Relaxed structures: amorphous Si38Al37Zr25 oxynitride with 33% N

A learned potential made each cell by melting and quenching, and DFT then relaxed it at 0 K.

A cell of the glass, with its volume free (Al14N20O41Si15Zr10), relaxed in r2SCAN+rVV10:
100
Lattice="10.466 0 0 0 10.466 0 0 0 10.466" pbc="T T T"
O 8.193 6.753 0.118
Al 2.549 9.237 0.183
O 3.694 2.462 0.53
N 5.941 6.64 0.595
N 8.172 1.916 0.68
Al 3.26 4.318 0.713
Al 6.577 0.418 0.925
O 0.125 6.438 0.967
Si 5.021 7.997 1.046
O 2.931 0.245 1.127
O 0.427 1.234 1.116
Al 6.544 3.204 1.329
N 0.946 8.965 1.267
N 6.28 9.161 1.509
Al 7.495 7.664 1.594
Si 9.548 2.07 1.725
O 4.794 4.077 1.84
O 2.356 5.319 1.802
O 10.084 3.575 1.868
O 5.868 1.647 2.023
Al 1.374 0.096 2.071
Si 0.189 7.665 2.083
O 9.096 8.119 2.322
O 7.285 4.258 2.525
N 4.306 7.688 2.555
Zr 3.958 1.901 2.866
Zr 5.501 5.619 2.914
Zr 0.872 4.738 2.994
O 9.245 1.223 3.087
O 7.04 7.038 3.241
O 1.214 7.08 3.191
O 2.454 3.239 3.299
O 2.179 0.662 3.445
O 9.537 5.859 3.626
Al 2.917 7.146 3.628
O 3.842 5.682 4.149
Zr 5.29 8.905 4.092
Zr 8.297 4.585 4.312
Al 8.427 7.668 4.287
O 4.621 0.401 4.42
O 4.618 2.968 4.52
O 9.901 3.257 4.473
O 7.29 9.242 4.591
Si 9.49 1.688 4.665
O 9.89 8.479 4.726
Al 3.217 4.112 4.759
O 6.262 4.965 4.766
N 3.146 8.477 4.918
O 1.612 4.905 5.037
Zr 2.161 0.186 5.36
N 0.113 0.587 5.353
N 7.997 1.637 5.55
O 5.53 7.649 5.723
O 8.104 6.435 5.797
Si 10.168 9.488 5.927
Al 7.524 10.33 5.958
O 2.818 1.867 6.064
Zr 4.814 1.801 6.184
Zr 6.121 6.007 6.456
O 8.568 4.051 6.591
Si 2.806 8.364 6.57
O 3.595 4.6 6.681
Al 1.671 5.429 6.678
N 1.181 9.018 6.665
O 6.045 0.185 6.89
Si 7.69 2.701 6.86
O 6.13 3.186 6.892
O 0.113 6.278 6.908
N 8.819 9.479 6.971
O 3.691 9.536 7.286
Al 8.976 5.594 7.359
N 2.546 7.011 7.699
Al 0.724 7.683 7.801
O 1.542 4.049 7.912
Si 3.283 3.985 8.197
O 7.955 2.038 8.304
O 7.407 5.888 8.253
O 5.226 6.866 8.361
N 3.807 2.392 8.465
Zr 5.347 9.558 8.506
Si 8.596 9.091 8.588
N 7.065 8.467 8.945
Si 3.724 6.725 9.029
N 9.838 5.112 9.129
O 10.327 2.326 9.205
Si 0.467 3.885 9.246
N 9.978 7.96 9.158
N 1.622 10.148 9.363
N 3.554 5.102 9.473
Si 6.745 6.831 9.489
Si 8.822 1.57 9.562
N 9.022 10.362 9.648
N 5.514 0.615 9.838
Si 4.92 2.208 9.773
Zr 2.048 1.513 9.988
O 6.031 3.309 10.105
Si 9.709 6.471 10.083
N 3.873 8.132 10.13
Al 0.088 9.553 10.131
O 1.583 3.608 10.383

A cell of the glass, with its volume free (Al15N21O41Si15Zr10), relaxed in r2SCAN+rVV10:
102
Lattice="10.7165 0 0 0 10.7165 0 0 0 10.7165" pbc="T T T"
Zr 4.066 2.769 0.539
O 8.7 9.719 0.465
Si 1.65 0.454 0.617
N 2.643 7.646 0.625
Si 10.366 5.359 0.834
N 10.617 0.637 0.947
N 2.199 2.012 0.925
O 7.066 7.356 0.916
O 8.364 2.327 1.045
N 0.263 3.774 1.006
O 8.766 5.27 1.016
Al 3.738 9.01 1.322
Al 6.851 3.209 1.394
Si 9.887 9.903 1.551
Al 9.972 2.344 1.759
Si 7.617 6.134 1.809
O 2.613 10.367 1.782
N 3.689 4.427 1.865
Si 1.53 7.565 1.929
O 5.446 2.222 2.07
N 0.346 8.826 2.092
N 6.512 4.9 2.187
N 0.458 6.172 2.175
O 5.187 9.052 2.308
Zr 1.878 3.933 2.582
Si 4.964 4.952 2.903
O 8.507 6.783 3.03
O 2.609 7.955 3.162
O 9.309 10.102 3.159
Al 2.526 0.42 3.428
N 9.904 2.136 3.55
Si 10.016 6.423 3.557
O 2.135 2.16 3.738
Si 5.434 9.852 3.663
O 6.746 0.061 3.793
O 4.239 0.291 3.848
Si 0.082 9.304 3.794
Al 8.425 0.866 3.921
O 4.807 6.257 3.889
O 7.45 2.455 4.01
O 2.132 5.126 4.134
O 4.951 3.934 4.244
Zr 5.516 1.993 4.252
N 1.058 10.557 4.337
Al 3.806 7.57 4.396
N 10.537 7.751 4.519
Al 0.605 1.632 4.629
N 10.003 5.061 4.567
O 5.087 8.808 4.851
Zr 8.979 3.413 5.113
O 8.851 0.931 5.661
Zr 1.112 4.978 5.751
N 0.299 2.851 6.017
O 4.961 2.011 6.132
Zr 5.007 5.075 6.066
O 3.462 7.241 6.077
O 6.98 4.112 6.232
Si 10.115 7.725 6.222
O 9.796 9.321 6.238
O 3.011 4.531 6.514
O 7.19 9.908 6.555
O 6.045 6.73 6.656
O 8.83 6.961 6.806
Si 8.713 10.431 6.76
N 0.729 6.956 7.039
Zr 5.648 8.785 7.027
O 1.726 9.496 7.097
O 9.139 3.669 7.339
Al 2.369 7.926 7.253
Al 4.046 1.334 7.435
O 2.321 1.564 7.408
O 4.378 10.268 7.54
Si 10.655 3.086 7.69
Si 7.564 3.904 7.77
Al 7.457 6.77 7.845
O 0.85 4.445 7.987
Zr 0.984 0.247 8.073
O 4.803 4.56 8.12
N 9.393 0.089 8.257
O 7.193 2.384 8.32
Al 3.024 4.477 8.276
Al 0.658 6.083 8.641
O 3.493 8.25 8.73
N 6.795 8.278 8.729
N 7.404 5.218 8.772
O 2.438 6.106 8.94
N 0.014 2.226 9.141
N 4.505 1.405 9.279
Al 3.766 10.201 9.273
Si 6.107 1.884 9.483
Al 5.789 4.994 9.574
O 2.724 3.681 9.775
N 1.986 10.501 9.828
Si 3.389 7.072 9.925
Zr 9.017 0.934 9.981
O 6.954 0.584 10.089
O 10.653 6.129 10.166
O 4.76 6.282 10.192
Al 1.224 2.963 10.342
N 6 3.334 10.448
Zr 6.74 8.992 10.552
O 4.704 9.506 10.615

A cell of the glass, with its volume free (Al14N20O41Si15Zr10), relaxed in r2SCAN+rVV10:
100
Lattice="10.6402 0 0 0 10.6402 0 0 0 10.6402" pbc="T T T"
O 5.769 8.07 0.053
O 6.475 0.036 0.204
N 0.633 1.365 0.167
O 8.297 8.79 0.264
Zr 10.078 10.134 0.43
Al 7.453 1.65 0.597
Al 10.053 2.664 0.686
Si 6.771 9.144 0.74
O 3.802 1.015 0.798
O 10.588 8.17 0.823
O 8.318 3.297 0.956
O 6.301 5.003 1.004
O 9.44 5.885 1.164
O 1.636 10.044 1.245
O 4.083 3.53 1.456
O 8.862 0.837 1.582
Si 4.402 2.009 1.938
Si 5.054 4.764 1.936
O 6.066 1.828 1.999
O 4.186 6.101 1.984
Al 10.434 7.052 2.127
Al 8.937 4.487 2.211
O 3.061 8.197 2.282
N 10.304 3.132 2.533
N 6.799 9.124 2.484
O 1.052 5.991 2.615
Si 2.049 9.368 2.653
Al 9.453 1.315 3.183
Si 3.81 7.096 3.168
O 9.139 7.578 3.254
O 0.761 8.796 3.439
Si 8.215 8.895 3.419
O 5.443 4.43 3.48
N 4.069 1.903 3.687
O 9.162 10.167 3.712
O 2.763 10.239 3.809
O 8.505 5.051 3.876
Si 0.49 2.924 4.039
Si 5.916 8.977 4.043
Zr 6.275 1.548 4.075
O 8.16 2.137 4.066
Si 1.467 5.559 4.085
N 0.357 1.158 4.263
O 2.967 6.244 4.339
N 4.848 7.75 4.302
N 1.904 3.905 4.422
Si 3.778 0.473 4.693
Al 0.105 9.838 4.741
N 5.369 10.43 4.661
Zr 4.127 3.862 4.845
O 7.36 8.546 4.795
N 0.389 6.027 5.279
Zr 9.174 6.764 5.26
N 10.135 3.266 5.485
Zr 8.102 3.769 5.488
N 6.043 2.855 5.612
O 9.797 8.651 5.831
Al 0.019 1.524 6.087
O 4.768 5.337 6.179
Zr 4.166 7.279 6.298
O 0.917 10.244 6.343
N 3.307 0.604 6.352
O 7.742 5.821 6.367
Zr 0.944 4.516 6.711
O 3.681 3.261 6.972
N 9.403 0.623 7.172
Si 2.308 10.052 7.223
N 1.277 2.426 7.322
N 2.639 8.402 7.28
Al 9.597 9.378 7.479
Si 2.907 1.767 7.629
N 2.532 5.796 7.62
Zr 5.795 2.715 7.685
N 7.975 3.164 7.708
O 10.016 5.102 7.703
Al 4.055 4.899 7.773
Al 7.253 6.662 7.914
N 5.506 7.404 7.942
O 6.43 0.796 8.067
O 8.582 7.927 8.134
Al 8.092 1.311 8.189
Si 2.184 7.226 8.506
Si 8.971 4.254 8.623
N 2.124 0.373 8.688
Zr 0.166 1.371 8.808
O 4.169 1.833 8.771
O 5.389 4.486 8.786
O 0.673 7.141 9.093
O 10.333 9.704 9.136
O 4.519 9.761 9.225
N 7.971 5.482 9.315
Si 4.793 8.178 9.346
Al 5.325 0.626 9.549
O 10.036 3.411 9.605
O 3.343 7.439 9.671
O 8.739 1.11 9.825
O 6.382 2.503 10.023
Zr 9.499 7.148 9.96
Al 6.649 4.322 10.113
Al 2.295 0.526 10.636

A cell of the glass, with its volume free (Al15N19O40Si14Zr9), relaxed in r2SCAN+rVV10:
97
Lattice="10.4151 0 0 0 10.4151 0 0 0 10.4151" pbc="T T T"
Si 1.164 7.902 0.102
Si 4.74 0.408 0.18
O 1.402 4.216 0.153
O 5.614 6.885 0.242
Al 4.162 7.815 0.159
N 2.526 6.857 0.349
O 10.144 7.151 0.343
O 4.004 1.809 0.448
Si 2.731 5.167 0.357
Si 0.22 0.255 0.567
Al 10.034 4.306 0.626
O 6.259 0.319 0.787
O 6.704 3.044 1.135
N 1.225 9.305 1.054
Zr 2.275 2.389 1.219
N 8.195 5.64 1.203
N 4.089 9.425 1.159
Zr 8.063 1.468 1.295
Si 6.699 6.552 1.364
O 3.378 4.381 1.624
O 9.023 3.306 1.677
Si 9.53 6.559 1.762
O 10.291 1.171 1.889
Si 7.494 4.16 2.035
O 0.143 5.294 2.084
Si 2.584 9.638 2.16
N 7.039 7.848 2.368
N 6.121 5.338 2.489
N 2.519 0.872 2.577
Zr 6.034 9.536 2.636
Al 4.649 4.362 2.839
O 9.605 7.496 3.012
N 7.531 0.741 3.089
O 1.313 3.153 3.14
O 4.858 2.677 3.261
N 2.37 8.733 3.62
O 7.49 3.499 3.691
Al 0.764 4.734 3.738
Al 6.379 6.76 3.836
Al 0.527 8.22 3.847
O 10.201 9.845 3.784
Zr 0.69 1.317 3.946
Al 3.677 1.449 3.977
Al 6.359 1.898 3.998
O 1.474 6.435 3.974
O 5.081 0.353 4.132
N 4.987 7.924 4.101
O 3.891 5.244 4.225
Al 3.314 7.159 4.211
Al 8.583 10.323 4.378
O 7.307 9.297 4.949
Al 8.097 4.521 5.005
O 9.822 4.9 4.963
N 2.364 0.884 5.212
N 7.017 5.924 5.306
N 9.461 1.254 5.367
O 1.764 4.509 5.43
Al 5.673 8.962 5.438
O 3.878 2.835 5.516
Si 3.385 4.387 5.592
Al 1.155 6.283 5.748
O 6.339 1.833 5.799
N 0.444 8.154 5.813
Zr 2.298 9.426 5.925
O 2.843 7.272 6.042
O 8.027 3.674 6.628
O 4.511 9.762 6.598
Si 6.933 6.428 6.909
O 6.101 7.87 6.901
Si 9.464 1.142 6.998
N 3.867 5.074 7.013
Zr 4.023 1.426 7.052
Si 6.997 2.469 7.13
O 8.577 6.462 7.424
Zr 9.778 4.542 7.605
N 0.836 5.967 7.57
Zr 10.054 7.874 7.594
O 2.116 0.135 7.711
O 0.242 2.122 7.652
O 9.532 9.992 7.728
N 8.026 1.429 7.968
O 5.613 2.842 7.963
Zr 2.886 6.491 8.048
O 6.363 5.508 8.105
Al 5.409 9.058 8.145
O 2.807 2.492 8.18
Al 4.993 4.486 8.297
Si 1.563 1.483 8.489
O 7.081 9.308 8.75
O 4.127 8.01 8.809
O 1.163 8.242 8.916
Si 8.256 10.369 8.872
O 4.775 0.197 8.962
O 9.451 4.196 9.402
O 3.768 5 9.516
N 1.23 1.329 10.111
N 9.06 0.068 10.34

A cell of the glass, with its volume free (Al14N20O41Si15Zr10), relaxed in r2SCAN+rVV10:
100
Lattice="10.564 0 0 0 10.564 0 0 0 10.564" pbc="T T T"
O 3.136 4.717 0.138
O 7.408 5.952 0.126
Si 0.194 6.695 0.092
N 8.172 3.323 0.224
Al 3.486 6.463 0.212
Si 7.773 1.641 0.299
O 0.388 5.072 0.328
N 1.834 7.44 0.27
N 0.835 10.153 0.306
O 9.138 0.765 0.379
Al 9.389 9.394 0.868
Si 7.432 4.661 1.065
O 5.546 9.213 1.131
N 6.643 1.184 1.396
Al 5.41 2.52 1.379
Zr 10.039 3.434 1.509
N 10.088 7.601 1.458
N 1.539 2.801 1.584
O 6.071 4.113 1.692
O 4.075 6.245 1.911
Zr 1.478 0.509 2.108
O 8.659 4.965 2.123
Si 6.396 10.196 2.09
Al 1.375 7.637 2.249
N 7.987 9.466 2.258
Zr 2.993 4.267 2.471
O 2.37 9.191 2.52
O 4.149 2.431 2.552
O 1.61 5.831 2.682
O 6.678 6.815 2.798
Zr 8.643 6.904 2.9
O 10.381 10.382 2.937
O 9.417 2.352 2.972
Si 5.112 6.61 3.111
O 5.415 10.536 3.356
Si 8.941 9.87 3.59
Al 4.323 1.23 3.813
O 5.005 5.179 3.95
O 4.527 7.862 3.935
O 2.532 0.729 3.951
O 1.177 7.801 4.094
O 9.753 5.707 4.287
O 9.248 8.378 4.273
N 2.416 4.017 4.394
Al 9.008 1.95 4.635
Zr 3.001 8.922 4.588
Zr 1.257 5.729 4.803
N 8.467 0.226 4.897
O 7.897 3.251 5.159
N 4.664 2.296 5.263
Al 1.367 1.016 5.37
Zr 5.967 4.207 5.356
Al 0.028 8.373 5.415
O 10.521 2.066 5.532
Si 3.247 3.337 5.66
O 2.882 6.847 5.681
N 1.053 9.838 5.839
O 6.995 8.695 5.866
O 3.976 10.253 5.897
Zr 9.023 4.769 5.993
N 7.228 5.678 5.964
Si 8.006 9.871 6.276
O 0.542 4.482 6.403
O 0.291 6.944 6.384
Si 4.039 1.185 6.514
N 2.464 2.017 6.502
N 4.12 4.476 6.658
Al 6.62 7.241 6.655
Si 3.662 6.147 6.947
O 7.209 0.364 7.201
O 5.026 6.94 7.231
N 9.353 9.056 7.183
Si 0.42 9.878 7.46
Zr 0.523 2.819 7.653
O 8.979 3.647 7.81
N 4.866 1.561 7.925
Al 1.062 7.076 7.975
N 0.154 0.836 8.094
O 2.573 6.178 8.164
O 7.469 7.276 8.279
Si 6.184 0.632 8.402
N 1.395 8.859 8.412
Si 8.931 8.044 8.637
O 2.194 3.367 8.778
Zr 4.236 3.413 8.83
O 6.202 4.514 8.825
Al 7.7 3.517 8.976
N 10.125 6.878 9.084
O 5.843 9.848 9.197
O 7.188 1.695 9.268
Al 6.325 6.332 9.37
Al 0.012 0.925 9.87
N 4.882 7.271 9.941
O 8.677 9.025 9.88
O 0.144 2.69 9.98
Si 1.891 9.04 10.026
Si 4.932 8.929 10.22
O 3.422 9.586 10.199
O 4.658 2.491 10.415
Al 1.63 3.741 10.429

A cell of the glass, with its volume free (Al15N21O41Si15Zr10), relaxed in r2SCAN+rVV10:
102
Lattice="10.6689 0 0 0 10.6689 0 0 0 10.6689" pbc="T T T"
Al 7.275 1.062 0.039
Zr 3.158 8.715 0.002
Si 8.586 6.621 0.306
Al 6.67 4.204 0.491
N 4.783 4.583 0.705
O 2.943 1.846 0.782
O 7.379 2.644 0.951
N 9.389 8.004 1.113
N 1.388 8.713 1.057
Si 4.368 1.198 1.204
N 0.281 1.466 1.15
O 0.387 5.957 1.214
N 7.672 5.588 1.327
O 7.914 10.585 1.346
Si 0.329 7.596 1.703
O 4.089 10.277 1.681
Si 1.742 1.9 1.904
O 2.904 6.192 1.869
Zr 9.053 1.794 1.977
Si 4.272 5.353 2.143
O 5.02 2.099 2.339
Al 8.375 9.139 2.284
O 1.497 3.434 2.381
O 9.388 3.684 2.599
Si 7.044 6.163 2.745
Zr 1.427 5.267 2.926
N 5.399 6.412 2.886
O 7.72 7.564 3.216
N 2.217 0.981 3.273
O 0.601 7.397 3.278
Al 3.496 10.274 3.406
O 10.116 0.817 3.535
O 3.714 4.426 3.454
O 7.618 1.572 3.622
Al 5.901 1.761 3.74
Si 9.089 4.291 4.03
O 7.525 5.041 4.042
O 3.4 8.506 4.036
O 8.473 9.623 3.989
Si 0.923 0.581 4.281
O 10.263 5.329 4.411
Al 4.747 7.366 4.368
N 4.888 0.384 4.454
Al 1.658 8.03 4.591
O 1.16 9.7 4.553
N 2.139 5.991 4.844
Al 7.782 8.272 4.907
Si 3.451 4.933 5.018
Zr 8.764 0.794 5.139
O 5.667 2.971 5.051
O 5.952 8.514 5.11
O 9.05 3.176 5.185
Al 6.302 4.593 5.357
N 4.859 5.816 5.534
O 0.615 1.568 5.561
Si 5.618 10.092 5.663
Al 0.587 5.785 5.877
O 3.18 3.663 6.002
O 7.125 10.597 6.051
Zr 4.181 1.801 6.196
N 8.527 7.304 6.289
O 9.647 9.928 6.337
Al 10.362 2.862 6.385
N 0.652 7.605 6.432
Si 9.774 8.363 6.861
N 4.586 10.446 6.927
N 0.548 4.357 6.985
O 6.964 4.703 6.969
O 9.176 1.741 7.101
O 3.299 7.468 7.06
O 1.953 9.803 7.085
Al 4.542 6.321 7.337
Si 1.948 8.247 7.479
O 2.65 1.822 7.758
O 5.4 2.247 7.791
O 6.001 7.126 8.038
Zr 8.026 6.248 8.14
Zr 2.1 3.765 8.194
Al 5.888 3.89 8.209
Zr 9.016 0.152 8.27
Al 2.009 0.28 8.36
N 4.249 4.805 8.433
N 9.377 8.673 8.505
Zr 5.152 0.239 8.782
O 7.179 0.282 9.086
N 0.361 0.345 9.199
N 1.73 8.171 9.164
O 6.943 4.477 9.448
N 0.602 3.245 9.633
Si 5.767 7.643 9.609
O 3.25 10.486 9.561
N 9.494 5.921 9.7
O 2.218 5.19 9.898
O 5.45 9.182 9.862
O 7.328 7.294 10.035
Zr 0.118 8.987 10.006
O 9.018 1.504 10.144
Si 3.889 5.356 10.068
Si 0.015 1.76 10.171
N 4.338 6.996 10.192
Al 0.388 5.015 10.266
O 5.44 1.228 10.652
